Relaxed structures: amorphous SiO2/HfO2 with an oxide layer of 75% Y and 25% Be

Each slab has the added oxide between SiO2 below and HfO2 above. Learned potentials melted, quenched and relaxed it. DFT then relaxed only its middle, for up to 12 steps.

A slab (Be2Hf24O107Si24Y6), relaxed in r2SCAN:
163
Lattice="10.5 0 0 0 10.5 0 0 0 29" pbc="T T F"
O 7.79 6.24 5.477
O 4.939 6.402 5.529
O 10.41 6.859 5.467
O 6.233 4.165 5.702
O 9.533 4.225 5.807
O 0.733 9.463 5.838
O 2.525 7.428 5.852
O 2.498 0.951 6.017
Si 6.339 5.727 6.032
O 10.414 1.648 6.124
O 7.831 2.153 6.099
Si 9.263 5.832 6.06
Si 0.988 7.881 6.188
O 5.089 1.95 6.261
Si 1.001 0.464 6.465
Si 9.294 2.764 6.533
Si 6.422 2.822 6.57
Si 3.802 6.824 6.644
Si 3.625 1.691 6.929
O 2.949 3.075 7.415
O 6.349 5.993 7.639
O 4.55 7.909 7.609
O 3.467 5.588 7.677
O 9.305 6.053 7.684
O 0.857 7.606 7.79
O 1.061 4.887 8.027
O 0.977 0.293 8.071
O 7.126 8.416 8.114
O 3.947 0.714 8.162
O 9.174 3.035 8.157
O 6.599 3.22 8.157
Si 2.572 4.368 8.29
Si 5.906 7.375 8.344
Si 0.24 6.236 8.42
O 9.079 9.995 8.802
O 6.504 0.295 8.907
Si 7.905 3.385 9.134
Si 7.565 9.588 9.133
Si 4.923 0.266 9.361
Si 0.039 10.345 9.397
O 2.985 4.136 9.818
O 7.852 4.929 9.796
O 5.732 7.058 9.922
O 0.29 6.273 10.011
O 4.6 9.324 10.094
O 7.937 2.453 10.442
O 0.006 8.945 10.392
O 0.308 0.955 10.528
O 4.532 1.294 10.528
O 7.761 9.321 10.707
Si 5.017 8.039 10.996
Si 8.107 5.558 11.269
Si 9.152 8.681 11.329
Si 2.775 3.989 11.391
O 8.564 7.114 11.354
Si 0.295 5.758 11.527
O 3.798 7.199 11.681
O 2.57 2.441 11.813
O 9.509 4.789 11.766
O 1.489 4.774 11.875
Si 3.822 1.38 11.958
O 6.003 8.313 12.243
O 3.977 4.632 12.263
Y 8.236 2.777 12.472
O 7.179 4.946 12.452
O 0.365 7.011 12.529
Y 0.765 0.666 12.559
O 3.081 0.174 12.72
O 9.483 9.543 12.682
O 4.985 2.087 12.794
Si 3.902 6.114 12.908
O 10.101 2.27 13.456
O 7.167 1.125 13.76
O 5.337 6.255 13.758
Si 5.832 7.872 13.813
Be 6.64 5.034 13.966
O 2.77 6.438 13.959
Si 5.831 1.951 14.145
Hf 1.05 7.32 14.319
O 4.699 8.854 14.344
O 6.343 3.458 14.449
O 7.238 7.831 14.536
Y 8.175 9.771 14.575
O 1.651 9.255 14.792
Hf 3.454 10.289 14.991
O 9.76 8.101 15.217
O 4.796 1.475 15.283
O 2.179 1.597 15.25
O 7.513 5.202 15.338
O 0.511 5.775 15.437
O 9.723 0.529 15.654
Y 10.449 2.564 15.653
Be 6.898 3.747 16.039
Hf 8.98 6.322 16.053
Hf 3.419 2.852 16.399
O 6.897 10.138 16.428
O 3.088 4.891 16.491
Hf 0.394 9.534 16.512
O 7.99 2.701 16.666
O 3.927 9.761 16.753
O 5.516 3.772 17.027
O 9.759 4.595 17.009
O 1.501 3.162 17.213
O 0.819 7.667 17.318
Hf 1.33 5.321 17.444
Hf 8.027 0.816 17.521
O 9.212 9.612 17.599
O 5.596 7.641 17.71
Y 4.617 5.792 17.897
O 8.493 6.728 17.872
O 1.579 10.325 17.864
Hf 5.442 9.503 18.038
O 3.704 1.962 18.122
O 9.81 1.825 18.388
O 2.633 6.517 18.549
O 6.374 1.103 18.565
Hf 9.113 3.65 18.686
Hf 5.492 2.873 18.932
Hf 2.098 8.437 18.921
Y 1.639 1.784 18.976
Hf 8.913 8.271 19.003
O 7.232 3.995 19.33
O 0.363 4.425 19.319
O 4.093 4.264 19.417
O 7.308 9.34 19.354
O 3.805 9.418 19.398
O 0.266 8.984 19.561
O 2.053 2.865 21.052
O 5.551 2.864 21.052
O 9.052 2.864 21.053
O 2.05 8.114 21.053
O 5.552 8.114 21.055
O 9.052 8.115 21.055
O 2.053 0.14 21.248
O 5.554 0.139 21.248
O 2.055 5.39 21.245
O 5.551 5.389 21.249
O 9.051 0.138 21.253
O 9.053 5.388 21.252
Hf 0.303 4.276 21.536
Hf 3.803 4.275 21.537
Hf 7.301 4.276 21.537
Hf 0.302 9.525 21.54
Hf 3.802 9.527 21.537
Hf 7.302 9.525 21.542
Hf 2.054 1.612 22.635
Hf 5.553 1.61 22.636
Hf 9.052 1.611 22.637
Hf 2.054 6.86 22.635
Hf 5.552 6.86 22.638
Hf 9.053 6.86 22.638
O 0.303 2.902 23.006
O 3.802 2.903 23.008
O 7.298 2.902 23.008
O 0.302 8.15 23.01
O 3.798 8.154 23.007
O 7.302 8.153 23.013
O 0.303 0.463 23.062
O 3.804 0.463 23.062
O 7.301 0.463 23.067
O 0.305 5.71 23.061
O 3.803 5.713 23.064
O 7.301 5.714 23.062

A slab (Be2Hf24O107Si24Y6), relaxed in r2SCAN:
163
Lattice="10.5 0 0 0 10.5 0 0 0 29" pbc="T T F"
O 7.074 5.351 5.345
O 8.519 3.264 5.416
O 4.987 6.878 5.505
O 9.658 9.838 5.537
O 0.181 1.954 5.684
O 0.359 4.674 5.697
O 10.15 7.222 5.708
O 5.812 2.971 5.783
O 3.707 4.437 5.82
O 2.232 6.563 5.775
O 7.643 7.976 5.786
Si 7.146 3.866 6.013
Si 6.57 6.749 5.995
Si 9.993 3.36 6.107
Si 3.713 6.039 6.168
Si 9.18 8.419 6.212
Si 0.029 0.477 6.336
Si 0.732 6.16 6.276
O 3.584 1.677 6.428
Si 4.358 3.107 6.517
O 1.559 10.446 6.544
Si 2.772 0.63 7.387
O 7.267 3.893 7.638
O 6.54 6.491 7.584
O 9.819 3.483 7.719
O 9.779 0.637 7.78
O 3.912 6.239 7.772
O 9.44 8.628 7.831
O 0.684 6.24 7.906
O 3.672 9.899 7.988
O 4.418 3.445 8.087
O 2.139 1.494 8.615
Si 8.556 4.02 8.593
Si 5.299 6.483 8.596
O 8.817 5.601 8.916
Si 9.726 9.904 8.857
O 5.217 7.995 9.243
Si 10.463 5.822 9.287
Si 4.319 9.381 9.398
Si 4.611 3.844 9.631
O 8.289 2.905 9.749
O 5.46 5.287 9.7
O 0.558 9.532 9.659
O 0.431 4.435 9.839
O 8.638 0.074 9.867
Y 1.18 2.508 10.105
O 5.192 0.029 10.163
O 3.064 8.985 10.311
O 5.37 2.668 10.393
O 3.163 4.033 10.352
O 10.331 6.909 10.49
Si 8.474 1.53 10.654
Si 1.648 9.542 10.871
Si 5.551 1.263 11.182
Y 8.157 6.553 11.28
O 1.785 0.535 11.437
O 9.851 1.852 11.437
O 7.142 1.257 11.541
Be 1.034 6.982 11.528
Si 2.633 4.449 11.904
O 1.848 5.811 11.875
O 1.375 8.416 12.025
O 1.717 3.143 12.238
O 7.949 8.256 12.349
O 4.63 1.251 12.506
O 8.477 5.116 12.655
O 3.968 4.596 12.821
Hf 0.691 1.448 13.032
O 10.275 10.207 13.142
Hf 8.751 9.265 13.828
Si 4.106 0.918 14.028
O 3.524 6.964 13.97
Y 2.511 8.712 14.038
O 2.441 0.884 14.147
Si 8.682 4.798 14.241
Si 3.797 5.435 14.235
O 4.423 9.848 14.346
O 8.209 3.285 14.616
O 10.238 4.98 14.655
O 0.127 1.806 14.885
O 7.922 0.182 14.955
O 2.696 4.571 15.065
O 5.167 5.317 15.149
O 7.735 5.829 15.073
O 9.555 8.068 15.106
O 4.761 1.775 15.209
O 6.238 7.913 15.7
O 1.199 9.399 15.67
Si 6.386 6.321 15.796
Hf 8.792 1.989 15.965
O 1.237 6.927 16.041
Y 6.06 10.118 15.993
Hf 1.447 0.888 16.248
Hf 0.952 4.949 16.219
Si 0.22 8.181 16.224
Y 4.285 3.538 16.633
O 7.089 1.679 17.005
O 2.42 2.429 16.967
O 9.945 3.447 16.97
O 10.174 0.771 17.237
O 6.308 5.727 17.33
O 2.703 4.944 17.629
O 2.739 10.43 17.612
O 10.122 8.45 17.7
O 10.147 5.728 17.802
O 6.418 9.936 18.136
O 4.935 2.43 18.535
O 4.122 7.609 18.752
Hf 6.603 1.345 18.915
Hf 9.843 3.936 18.933
Be 7.491 9.193 18.944
Hf 2.963 9.178 19.125
Hf 10.003 0.852 19.247
Y 2.904 1.764 19.174
O 8.485 2.358 19.176
Hf 2.892 6.051 19.219
Hf 6.509 6.202 19.233
Hf 10.07 7.08 19.198
O 7.868 7.724 19.158
O 0.698 2.485 19.315
O 1.527 7.661 19.332
O 8.173 5.132 19.701
O 8.234 10.328 19.735
O 0.938 5.179 19.822
O 4.714 5.231 19.78
O 1.228 10.38 19.786
O 4.355 10.463 19.814
O 2.881 1.201 21.4
O 6.386 1.197 21.4
O 9.883 1.2 21.403
O 6.385 6.448 21.397
O 9.886 6.449 21.397
O 2.88 6.452 21.402
O 2.884 3.922 21.597
O 6.384 3.92 21.59
O 9.885 3.921 21.599
O 2.883 9.173 21.599
O 6.385 9.169 21.593
O 9.883 9.172 21.594
Hf 1.134 5.037 21.886
Hf 4.634 5.036 21.881
Hf 8.135 5.035 21.88
Hf 1.132 10.287 21.886
Hf 4.635 10.285 21.883
Hf 8.134 10.287 21.884
Hf 2.884 2.449 22.986
Hf 6.384 2.45 22.983
Hf 9.883 2.449 22.99
Hf 2.883 7.7 22.987
Hf 6.384 7.698 22.983
Hf 9.883 7.699 22.983
O 1.133 1.155 23.361
O 4.633 1.153 23.355
O 8.134 1.155 23.36
O 1.134 3.597 23.413
O 4.635 3.595 23.408
O 8.13 3.597 23.41
O 1.131 6.404 23.36
O 4.636 6.402 23.356
O 8.135 6.404 23.353
O 1.131 8.847 23.411
O 4.635 8.844 23.41
O 8.133 8.846 23.41

A slab (Be2Hf24O107Si24Y6), relaxed in r2SCAN:
163
Lattice="10.5 0 0 0 10.5 0 0 0 29" pbc="T T F"
O 1.726 0.815 5.332
O 8.563 4.352 5.386
O 4.494 1.259 5.531
O 8.873 7.211 5.465
O 9.904 9.843 5.453
O 7.326 1.817 5.656
O 9.898 2.016 5.69
O 2.766 3.223 5.713
O 5.592 3.574 5.937
Si 0.227 0.651 5.994
Si 2.967 1.622 6.024
Si 8.208 5.837 6.042
O 6.58 5.995 5.994
Si 8.563 2.838 6.071
Si 5.797 2.002 6.199
O 1.761 5.754 6.218
Si 9.53 8.482 6.281
Si 2.728 4.519 6.667
Si 5.654 4.928 6.803
O 0.451 7.987 6.835
O 4.114 5.325 6.928
Si 1.43 6.865 7.369
O 8.553 8.902 7.494
O 0.432 0.506 7.61
O 2.876 1.287 7.618
O 8.64 5.703 7.612
O 8.455 3.114 7.685
O 5.712 1.647 7.77
O 2.737 7.598 7.999
O 2.188 3.916 8.082
O 6.353 4.644 8.249
O 4.33 9.765 8.392
Si 7.969 4.474 8.459
Si 1.719 0.686 8.593
O 0.811 6.047 8.621
Si 5.418 0.42 8.772
O 6.681 10.021 8.912
Si 3.211 8.763 9.002
Si 8.082 9.222 8.991
Si 1.544 4.742 9.322
O 1.966 9.751 9.27
O 7.597 7.819 9.653
O 1.467 1.648 9.861
O 9.108 9.981 9.934
O 0.373 3.98 10.113
O 8.066 4.469 10.063
O 5.182 1.191 10.177
O 2.831 4.832 10.364
O 3.64 8.154 10.439
O 9.486 1.817 10.839
Si 0.436 2.52 10.828
O 5.472 4.106 10.784
Si 6.95 4.674 11.248
Si 7.155 7.711 11.211
Si 9.254 0.272 11.347
Si 3.966 4.21 11.329
O 6.589 6.229 11.472
O 5.915 8.751 11.568
Si 4.728 1.263 11.692
Si 4.322 8.752 11.795
O 3.783 2.608 11.877
O 3.813 10.394 11.903
O 8.415 8.031 12.097
O 0.005 10.172 12.138
O 7.942 0.297 12.294
O 1.071 2.484 12.29
O 7.476 3.978 12.589
Y 1.738 0.548 12.815
O 3.867 4.95 12.779
O 5.735 1.375 12.943
O 3.793 8.111 13.134
Si 7.089 0.659 13.615
Y 9.076 7.787 14.026
Hf 4.088 3.492 14.194
O 3.227 1.68 14.32
Y 2.86 6.564 14.335
O 0.779 7.451 14.343
Hf 8.013 3.955 14.531
O 7.792 1.77 14.581
O 7.929 6.008 14.591
O 6.734 9.873 14.557
O 9.9 3.943 14.965
O 1.691 10.329 14.968
O 5.704 3.854 15.226
O 2.731 4.361 15.225
O 9.621 9.591 15.247
Si 2.849 0.782 15.6
O 4.779 6.472 15.589
Hf 0.746 8.666 15.898
Y 5.414 8.665 15.95
O 2.847 8.016 15.962
Be 8.152 6.186 16.137
O 4.096 0.003 16.243
Y 8.409 0.503 16.515
Y 0.861 3.678 16.482
O 9.38 7.198 16.462
O 7.767 4.594 16.68
Hf 5.635 5.23 16.843
O 2.304 1.635 16.888
O 6.903 6.854 17.015
O 9.764 2.119 17.103
O 1.546 6.047 17.464
O 6.949 9.446 17.495
O 7.1 2.004 17.674
O 1.66 9.207 17.738
Hf 2.995 7.373 17.88
Hf 8.549 3.386 18.067
Hf 8.393 7.959 18.104
O 9.524 9.677 18.174
Hf 3.134 0.221 18.257
O 4.826 3.62 18.333
O 4.312 5.955 18.292
O 4.346 8.909 18.297
O 10.229 4.404 18.384
Be 3.774 4.608 18.942
O 4.68 0.757 19.313
Hf 6.021 2.315 19.339
Hf 0.799 5.731 19.342
O 9.966 7.371 19.306
Hf 0.52 9.187 19.43
Hf 6.035 9.525 19.395
O 1.863 0.298 19.748
O 7.467 3.757 19.724
O 2.405 4.459 19.664
O 2.011 7.578 19.726
O 7.21 7.894 19.737
O 7.201 0.567 19.866
O 0.796 2.322 21.461
O 6.046 2.322 21.467
O 0.794 5.823 21.462
O 6.044 5.824 21.467
O 0.794 9.321 21.462
O 6.043 9.323 21.468
O 3.325 2.323 21.66
O 8.573 2.323 21.664
O 3.323 5.822 21.661
O 8.571 5.825 21.665
O 3.322 9.323 21.661
O 8.571 9.323 21.665
Hf 2.211 0.573 21.945
Hf 2.212 4.071 21.946
Hf 2.21 7.572 21.946
Hf 7.46 0.574 21.953
Hf 7.462 4.073 21.951
Hf 7.458 7.574 21.954
Hf 10.049 2.322 23.049
Hf 10.047 5.823 23.049
Hf 10.047 9.322 23.049
Hf 4.797 2.321 23.051
Hf 4.794 5.821 23.051
Hf 4.794 9.322 23.052
O 0.842 0.573 23.416
O 6.091 0.572 23.424
O 0.843 4.07 23.416
O 6.091 4.072 23.421
O 0.842 7.573 23.419
O 6.09 7.572 23.426
O 3.649 0.573 23.474
O 8.902 0.574 23.477
O 3.651 4.072 23.475
O 8.903 4.075 23.476
O 3.649 7.572 23.473
O 8.902 7.575 23.478

A slab (Be2Hf24O107Si24Y6), relaxed in r2SCAN:
163
Lattice="10.5 0 0 0 10.5 0 0 0 28" pbc="T T F"
O 0.976 9.902 5.045
O 9.453 1.031 5.053
O 2.692 1.472 5.066
O 3.424 9.337 5.238
O 3.265 4.152 5.288
O 4.354 6.725 5.311
O 9.105 8.671 5.252
O 8.498 3.562 5.435
Si 9.963 10.041 5.565
O 0.69 3.065 5.684
O 5.934 4.643 5.723
Si 2.359 10.477 5.66
Si 9.647 2.476 5.848
Si 2.338 2.895 5.816
O 8.193 6.123 5.779
Si 4.397 5.188 5.926
Si 4.208 8.184 6.058
Si 7.524 4.675 6.163
O 5.645 8.907 6.337
Si 8.807 7.499 6.385
O 10.143 7.243 7.248
O 9.979 10.101 7.187
O 2.252 0.192 7.292
O 9.347 2.107 7.411
O 2.799 2.696 7.372
O 3.351 7.867 7.411
O 7.481 0.161 7.539
O 3.961 5.355 7.495
O 7.769 8.031 7.492
Si 6.704 9.219 7.522
O 7.533 4.379 7.75
Si 9.003 0.622 7.968
Si 2.952 1.328 8.237
Si 3.072 6.487 8.247
O 1.5 6.109 8.38
O 4.458 0.77 8.501
Si 0.173 6.904 8.736
O 5.943 9.318 9.018
Si 6.798 4.191 9.168
O 9.326 0.374 9.488
O 5.379 3.778 9.586
Si 5.436 0.254 9.677
O 2.248 1.324 9.719
O 9.772 5.914 9.67
O 3.615 6.672 9.742
O 0.437 8.18 9.698
O 7.111 5.829 9.832
O 8.178 3.672 9.987
O 6.739 1.1 10.195
Si 8.556 5.206 10.385
Be 9.619 0.27 10.908
Y 5.299 6.651 10.883
Si 2.773 0.508 11.03
O 4.426 0.531 11.005
O 2.375 9.438 10.989
Si 0.961 8.658 11.147
Si 7.393 1.456 11.644
O 5.419 8.606 11.639
O 8.976 1.332 11.843
O 10.465 9.782 11.792
O 8.455 5.209 12.002
O 1.153 7.371 12.143
O 6.846 2.877 12.275
O 2.399 1.2 12.45
O 6.571 0.418 12.655
Si 7.234 4.399 12.748
O 5.821 5.202 12.665
Si 5.926 9.367 12.937
Y 4.643 1.634 13.317
O 1.896 4.961 13.343
Si 1.79 6.543 13.393
Y 0.309 1.097 13.643
O 3.374 7.048 13.626
O 7.109 8.497 13.56
O 4.633 9.907 13.869
Be 2.108 3.647 14.131
O 3.632 3.298 14.22
O 7.837 4.358 14.261
Y 4.454 5.263 14.441
O 8.802 0.844 14.547
O 1.132 7.113 14.771
O 6.21 2.286 14.92
O 1.015 2.835 14.852
Y 2.925 8.84 14.9
Y 8.503 8.825 15.043
O 1.13 10.111 14.982
O 6.359 6.33 15.214
Si 7.444 1.281 15.292
Si 7.801 5.555 15.335
O 9.024 6.584 15.387
O 6.845 10.299 15.607
O 4.848 4.84 16.738
O 2.105 5.01 16.687
Hf 0.512 6.537 16.684
O 7.719 1.889 16.806
O 10.114 4.691 16.823
O 7.473 4.864 16.832
O 4.702 8.278 16.753
O 10.003 8.555 16.772
O 2.268 1.28 16.926
O 10.212 1.367 16.929
O 2.055 8.375 16.879
Hf 0.857 3.052 16.951
O 7.319 8.248 17.028
O 5.096 1.25 17.142
Hf 5.974 3.089 17.211
Hf 0.818 10.173 17.157
Hf 5.973 6.609 17.297
Hf 5.909 9.884 17.354
Hf 3.263 4.876 18.358
O 9.77 6.616 18.429
Hf 3.475 1.33 18.472
Hf 8.809 1.418 18.481
Hf 8.783 4.804 18.474
Hf 3.266 8.252 18.471
Hf 8.748 8.374 18.476
O 4.498 3.166 18.606
O 9.85 3.106 18.732
O 4.486 6.563 18.651
O 4.435 9.956 18.749
O 9.798 10.125 18.695
O 1.993 3.164 18.758
O 7.254 10.17 18.829
O 7.219 3.175 18.862
O 7.232 6.511 18.9
O 1.948 6.578 18.851
O 1.954 10.071 18.89
O 3.106 1.356 20.546
O 8.357 1.355 20.548
O 3.106 4.85 20.544
O 8.355 4.852 20.549
O 3.104 8.355 20.542
O 8.353 8.353 20.547
O 0.578 1.358 20.743
O 5.828 1.351 20.736
O 5.827 4.848 20.741
O 0.576 4.854 20.74
O 5.826 8.349 20.738
O 0.576 8.355 20.742
Hf 1.695 3.106 21.03
Hf 6.945 3.1 21.029
Hf 1.69 6.604 21.026
Hf 6.941 6.6 21.03
Hf 1.692 10.106 21.028
Hf 6.943 10.101 21.029
Hf 4.36 1.349 22.13
Hf 9.608 1.355 22.133
Hf 4.357 4.847 22.13
Hf 9.608 4.852 22.133
Hf 4.354 8.349 22.127
Hf 9.605 8.353 22.132
O 3.065 3.104 22.506
O 8.314 3.103 22.506
O 3.061 6.605 22.497
O 8.31 6.606 22.504
O 3.062 10.101 22.501
O 8.311 10.104 22.504
O 0.257 3.106 22.559
O 5.507 3.096 22.555
O 0.253 6.602 22.555
O 5.502 6.598 22.554
O 0.253 10.105 22.554
O 5.504 10.1 22.551

A slab (Be2Hf24O107Si24Y6), relaxed in r2SCAN:
163
Lattice="10.5 0 0 0 10.5 0 0 0 29" pbc="T T F"
O 9.097 1.572 5.393
O 8.231 4.339 5.482
O 7.171 6.848 5.483
O 8.261 9.441 5.539
O 0.413 10.182 5.782
Si 9.341 0.075 6.044
O 3.192 10.084 6.134
Si 8.939 3.014 6.185
O 5.529 4.785 6.154
Si 7.1 5.345 6.163
Si 7.196 8.347 6.171
O 5.653 8.899 6.189
O 5.599 0.946 6.367
O 2.897 3.779 6.606
O 10.487 3.394 6.696
Si 4.717 10.113 6.754
Si 1.708 10.411 6.766
O 1.726 1.472 7.205
O 7.702 2.66 7.209
Si 4.393 4.19 7.212
Si 1.526 3.075 7.27
Si 6.295 1.896 7.506
O 9.164 0.213 7.662
O 7.541 5.536 7.723
O 7.702 8.119 7.7
O 5.116 2.912 7.908
O 1.435 9.415 8.022
O 4.138 5.215 8.445
O 4.487 10.1 8.363
O 6.744 0.899 8.697
Si 7.386 6.855 8.667
O 1.603 3.578 8.803
Si 8.28 0.438 8.982
O 5.848 6.997 9.166
Si 4.955 5.794 9.704
Si 1.759 9.658 9.653
O 8.406 6.692 9.841
Si 4.441 0.07 9.967
O 2.826 0.349 9.977
O 1.729 5.775 10.014
O 8.219 9.629 10.008
Si 1.09 4.316 10.115
O 9.971 4.474 10.078
O 8.324 1.657 10.156
O 6.012 4.691 10.262
O 2.228 8.263 10.295
O 5.281 1.441 10.461
O 0.506 10.204 10.568
Si 9.216 5.712 10.812
O 4.046 6.385 10.87
Si 6.833 1.681 10.977
Si 2.5 6.813 10.964
O 4.809 9.506 11.091
O 1.611 3.541 11.435
O 10.198 6.697 11.504
Si 8.014 9.613 11.63
Si 6.664 4.541 11.733
O 8.196 5.063 11.901
O 6.814 2.948 11.951
O 7.106 0.448 12.05
Si 0.337 0.025 12.157
O 0.277 1.593 12.537
O 2.072 6.705 12.53
O 7.265 8.474 12.474
O 9.368 9.894 12.496
Be 0.568 6.96 12.618
O 5.765 5.334 12.77
Si 1.312 2.824 12.86
O 1.374 9.753 13.17
Y 5.344 9.834 13.16
O 2.643 2.087 13.444
O 10.399 7.677 13.77
O 5.189 1.475 13.929
O 0.741 3.931 13.906
Si 3.936 2.421 14.38
O 4.028 4.053 14.398
Si 0.941 8.742 14.398
Y 8.315 8.213 14.458
Hf 5.816 5.213 14.696
O 6.972 3.63 14.792
O 7.55 6.267 14.761
Y 9.07 4.511 14.921
Y 7.316 1.522 15.008
Y 2.136 5.461 15.02
O 2.129 7.852 15.018
O 4.349 9.189 14.961
O 6.988 9.859 15.005
Be 3.638 7.91 15.203
O 10.453 9.52 15.449
O 4.336 6.527 15.487
O 0.016 5.928 15.721
O 9.234 2.377 15.796
O 3.75 2.09 15.966
Y 5.27 9.637 16.853
O 6.401 1.265 17.096
O 8.436 4.834 17.08
O 2.898 5.054 17.088
O 1.018 0.93 17.344
O 5.663 4.423 17.314
O 6.196 7.625 17.267
Hf 10.445 9.577 17.446
O 0.915 7.789 17.472
Hf 10.049 2.404 17.602
Hf 4.754 2.512 17.597
O 0.44 4.222 17.624
Hf 9.992 6.158 17.644
O 8.918 8.16 17.616
Hf 4.593 6.254 17.67
O 3.692 8.166 17.738
O 9.055 0.423 18.087
O 4.016 0.544 18.185
Hf 7.343 4.492 18.734
Hf 2.249 1.029 18.94
Hf 7.362 1.054 18.931
O 8.53 2.793 18.885
O 3.297 2.863 18.9
Hf 2.041 4.453 18.859
Hf 7.357 7.753 18.863
Hf 2.198 7.748 18.965
O 8.556 6.104 19.204
O 6.521 9.666 19.223
O 3.358 6.081 19.294
O 6.022 6.142 19.341
O 1.175 9.655 19.294
O 0.861 2.556 19.427
O 6.054 2.656 19.356
O 0.8 6.147 19.373
O 2.046 0.902 21.033
O 7.298 0.91 21.04
O 2.048 4.406 21.034
O 7.298 4.4 21.04
O 2.047 7.904 21.038
O 7.297 7.904 21.039
O 4.77 0.905 21.229
O 10.019 0.904 21.229
O 4.77 4.403 21.233
O 10.02 4.405 21.231
O 4.771 7.904 21.233
O 10.019 7.905 21.232
Hf 0.634 2.655 21.515
Hf 5.888 2.654 21.525
Hf 0.635 6.155 21.521
Hf 5.884 6.153 21.523
Hf 0.635 9.655 21.519
Hf 5.885 9.656 21.52
Hf 3.298 0.903 22.619
Hf 8.55 0.904 22.623
Hf 3.298 4.402 22.621
Hf 8.55 4.403 22.624
Hf 3.299 7.903 22.622
Hf 8.549 7.904 22.623
O 2.004 2.655 22.988
O 4.446 2.652 23.047
O 7.255 2.657 23.003
O 9.698 2.653 23.044
O 2.004 6.155 22.996
O 4.446 6.153 23.047
O 7.255 6.155 22.995
O 9.697 6.154 23.047
O 2.004 9.658 22.994
O 4.445 9.654 23.044
O 7.255 9.658 22.994
O 9.697 9.654 23.047

A slab (Be2Hf24O107Si24Y6), relaxed in r2SCAN:
163
Lattice="10.5 0 0 0 10.5 0 0 0 29" pbc="T T F"
O 8.393 4.509 5.305
O 8.244 7.063 5.295
O 7.973 9.884 5.379
O 0.347 5.81 5.516
O 7.394 2.097 5.647
O 5.726 4.216 5.78
O 3.001 4.612 5.809
Si 9.213 5.822 5.831
O 9.852 1.128 5.983
Si 7.237 3.66 6.083
Si 8.273 8.459 6.136
Si 8.248 0.815 6.155
O 0.649 3.451 6.226
Si 1.443 4.853 6.319
O 4.195 2.248 6.416
Si 4.308 3.884 6.503
O 9.821 8.393 6.573
Si 0.405 1.994 6.863
O 1.873 1.411 7.114
O 1.326 9.439 7.383
Si 3.43 1.327 7.503
O 9.158 5.789 7.458
O 7.431 8.527 7.552
O 3.8 10.243 7.608
O 7.784 0.582 7.709
O 7.485 3.846 7.696
O 1.698 5.361 7.85
Si 0.031 8.687 7.976
O 4.382 4.26 8.107
O 3.086 7.684 8.17
Si 2.68 9.255 8.231
O 10.147 2.132 8.259
Si 8.338 4.94 8.554
Si 7.905 9.722 8.59
Si 1.965 6.646 8.789
O 0.535 7.417 8.846
O 9.495 9.501 8.92
O 3.798 1.893 8.976
Si 4.43 3.309 9.432
O 9.491 4.182 9.471
Si 9.714 2.595 9.736
O 7.551 5.787 9.708
O 2.404 9.66 9.767
O 6.963 9.679 9.891
O 5.909 3.205 10.019
O 8.268 1.994 10.132
O 2.383 6.282 10.249
O 3.444 3.869 10.607
O 0.234 2.201 10.971
Si 7.116 2.744 11.007
O 5.285 7.924 11.131
Si 5.98 9.424 11.148
O 4.645 10.382 11.067
Si 3.079 9.968 11.196
Si 2.832 5.176 11.273
Si 7.969 5.662 11.319
O 9.509 6.08 11.528
O 7.784 4.06 11.722
O 2.255 0.675 11.84
O 1.448 4.836 12.093
O 2.969 8.59 12.113
O 6.611 1.815 12.152
O 3.882 5.936 12.212
Si 0.898 1.44 12.278
Si 4.228 7.529 12.298
Be 10.409 5.321 12.358
O 7.117 6.397 12.45
O 6.694 9.541 12.583
O 10.479 0.434 13.124
O 1.434 2.556 13.376
Si 1.369 4.141 13.652
O 10.299 4.612 13.791
O 4.658 7.706 13.844
Y 6.368 0.899 13.953
Y 6.922 7.795 14.045
O 4.361 1.673 14.214
Be 0.39 10.133 14.335
O 2.573 4.797 14.43
Y 8.123 4.574 14.876
Y 4.438 3.805 15.068
O 8.772 6.829 15.093
O 6.575 2.855 15.18
O 10.026 9.211 15.237
O 1.759 10.113 15.159
O 6.312 5.821 15.343
O 6.908 9.655 15.29
Y 3.072 7.94 15.457
Hf 3.314 0.864 15.659
O 0.949 6.969 15.7
Si 9.975 7.666 15.714
O 4.343 9.647 15.905
O 2.882 2.753 16.132
O 8.15 3.857 16.869
Hf 6.069 9.828 17.024
O 10.177 1.102 17.086
O 4.362 7.27 17.066
O 4.915 1.251 17.165
Hf 0.742 9.907 17.206
O 5.184 4.29 17.278
Hf 6.072 6.208 17.293
O 7.42 0.798 17.399
Hf 6.595 2.663 17.402
O 10.491 4.688 17.35
O 9.888 7.951 17.384
Y 1.215 2.866 17.542
O 2.355 0.596 17.617
O 2.107 8.322 17.62
O 6.865 8.117 17.686
O 2.521 5.079 17.774
Hf 1.007 6.364 17.91
O 7.731 5.861 18.364
Hf 8.972 1.055 18.798
Hf 9.054 4.346 18.792
Hf 3.851 1.129 18.945
O 7.796 2.704 19.036
Hf 3.911 4.349 18.969
Hf 8.47 7.739 19.017
Hf 3.647 7.836 18.976
O 4.591 9.678 19.075
O 2.664 2.742 19.177
O 0.315 10.178 19.164
O 5.205 2.671 19.299
O 10.392 2.657 19.319
O 4.93 6.219 19.291
O 10.07 6.136 19.394
O 8.305 9.758 19.428
O 2.007 6.86 19.72
O 7.255 7.177 20.511
O 9.638 8.078 20.761
O 9.107 4.113 20.914
O 3.944 4.477 21.001
O 6.575 1.095 21.11
O 9.282 1.2 21.138
O 6.472 4.542 21.119
O 4.011 7.947 21.125
Hf 10.369 10.007 21.075
O 3.961 1.097 21.161
O 1.19 4.57 21.344
Hf 0.52 6.566 21.326
Hf 5.451 2.824 21.496
Hf 5.557 6.357 21.526
Hf 0.119 2.768 21.603
O 1.262 0.911 21.668
Hf 5.358 10.036 21.839
O 1.283 8.514 21.874
Hf 8.133 7.778 22.198
O 6.157 8.305 22.328
Hf 8.044 4.47 22.522
O 9.436 6.203 22.534
Hf 2.737 4.572 22.646
O 8.872 9.678 22.637
Hf 7.911 1.157 22.675
Hf 2.837 1.293 22.807
Hf 2.978 7.919 22.783
O 4.084 2.894 23.037
O 6.805 2.909 23.005
O 7.006 6.144 23.024
O 4.163 6.185 23.046
O 1.708 6.328 23.087
O 9.28 2.827 23.156
O 1.607 2.902 23.209
O 3.538 9.874 23.232
O 6.295 0.214 23.414
